Relaxed point defects in Os2B3 (P63/mmc)

Each is one defect in a periodic cell, named by the atoms that it adds and removes. Nearby atoms may have rearranged, and its site needn't be the most stable one. Unless it was free, the lattice is the bulk crystal's, which may come from another functional.

One interstitial H atom (B42HOs28), relaxed in r2SCAN with the lattice free:
71
Lattice="5.8746 5.0876 0 1.4687 -7.6313 0 0 0 -12.863" pbc="T T T"
B 1.465 -4.244 -12.458
B 4.402 -4.245 -12.458
B 2.933 -1.699 -12.454
B 5.869 -1.701 -12.454
B 1.463 0.844 -12.458
B 4.403 0.843 -12.454
B 5.87 3.387 -12.454
Os 1.464 -5.939 -11.059
Os 2.934 -3.396 -11.059
Os 5.87 -3.397 -11.057
Os 1.464 -0.851 -11.057
Os 4.402 -0.852 -11.055
Os 2.933 1.691 -11.059
Os 5.871 1.692 -11.057
B 1.466 -4.244 -9.644
B 4.401 -4.245 -9.644
B 2.933 -1.701 -9.642
B 5.871 -1.699 -9.642
B 1.464 0.845 -9.644
B 4.401 0.843 -9.642
B 5.87 3.387 -9.641
Os 1.463 -5.94 -8.225
Os 2.933 -3.395 -8.225
Os 5.869 -3.396 -8.229
Os 1.465 -0.851 -8.229
Os 4.402 -0.852 -8.226
Os 2.934 1.69 -8.225
Os 5.871 1.69 -8.229
B 1.462 -4.242 -6.831
B 4.404 -4.243 -6.831
B 2.936 -1.697 -6.829
B 5.866 -1.7 -6.829
B 1.463 0.841 -6.831
B 4.403 0.839 -6.829
B 5.87 3.387 -6.835
B 1.442 -5.95 -6.035
B 2.935 -3.372 -6.035
B 5.883 -3.387 -6.039
B 1.466 -0.867 -6.039
B 4.402 -0.852 -6.026
B 2.953 1.678 -6.035
B 5.856 1.698 -6.039
Os 1.422 -4.216 -4.625
Os 4.447 -4.221 -4.625
Os 2.935 -1.7 -4.625
Os 5.869 -1.699 -4.625
Os 1.462 0.793 -4.625
Os 4.401 0.842 -4.625
Os 5.87 3.387 -4.632
H 2.933 -5.092 -4.475
B 1.438 -5.952 -3.181
B 2.935 -3.367 -3.181
B 5.887 -3.389 -3.202
B 1.462 -0.871 -3.202
B 4.402 -0.852 -3.206
B 2.957 1.675 -3.181
B 5.855 1.702 -3.202
Os 1.461 -4.24 -1.795
Os 4.407 -4.243 -1.795
Os 2.933 -1.69 -1.788
Os 5.862 -1.705 -1.788
Os 1.462 0.839 -1.795
Os 4.41 0.839 -1.788
Os 5.87 3.387 -1.79
B 1.463 -5.939 -0.396
B 2.934 -3.396 -0.396
B 5.87 -3.397 -0.39
B 1.463 -0.851 -0.39
B 4.402 -0.852 -0.386
B 2.933 1.69 -0.396
B 5.872 1.692 -0.39
